Relaxed crystal structures

Na5HfAs3 (P21/c), relaxed in r2SCAN:
{"group": "P2_1/c", "cell": {"a": 8.421, "b": 7.52, "c": 16.109, "beta": 121.02}, "sites": [["Na", "4e", 0.0022, 0.1625, 0.0811], ["Na", "4e", 0.0843, 0.0069, 0.7626], ["Na", "4e", 0.2596, 0.5123, 0.0932], ["Na", "4e", 0.3206, 0.6535, 0.7428], ["Na", "4e", 0.4041, 0.0291, 0.0849], ["Hf", "4e", 0.3385, 0.1421, 0.4135], ["As", "4e", 0.0555, 0.2414, 0.9171], ["As", "4e", 0.3423, 0.7068, 0.93], ["As", "4e", 0.3531, 0.2377, 0.2648]]}

NaLiAs2 (P21/c), relaxed in r2SCAN:
{"group": "P2_1/c", "cell": {"a": 5.669, "b": 5.548, "c": 12.334, "beta": 115.04}, "sites": [["Li", "4e", 0.221, 0.4416, 0.2738], ["Na", "4e", 0.2566, 0.6996, 0.017], ["As", "4e", 0.2851, 0.9489, 0.2803], ["As", "4e", 0.3303, 0.1857, 0.1214]]}

NaLiAs2 (P21/c), relaxed in r2SCAN:
{"group": "P2_1/c", "cell": {"a": 6.319, "b": 5.466, "c": 12.07, "beta": 123.92}, "sites": [["Na", "4e", 0.2252, 0.445, 0.3458], ["Li", "4e", 0.2176, 0.6905, 0.0842], ["As", "4e", 0.3428, 0.9558, 0.3021], ["As", "4e", 0.279, 0.1883, 0.1108]]}

Na3Au3As2 (R-3m), relaxed in r2SCAN:
{"group": "R-3m", "cell": {"a": 5.735, "c": 19.335}, "sites": [["Na", "3b", 0, 0, 0.5], ["Na", "6c", 0, 0, 0.084], ["Au", "9e", 0.5, 0, 0], ["As", "6c", 0, 0, 0.2342]]}

NaBaAs (P-62m), relaxed in r2SCAN:
{"group": "P-62m", "cell": {"a": 8.114, "c": 4.786}, "sites": [["Na", "3f", 0.241, 0, 0], ["Ba", "3g", 0.5856, 0, 0.5], ["As", "2c", "1/3", "2/3", 0], ["As", "1b", 0, 0, 0.5]]}
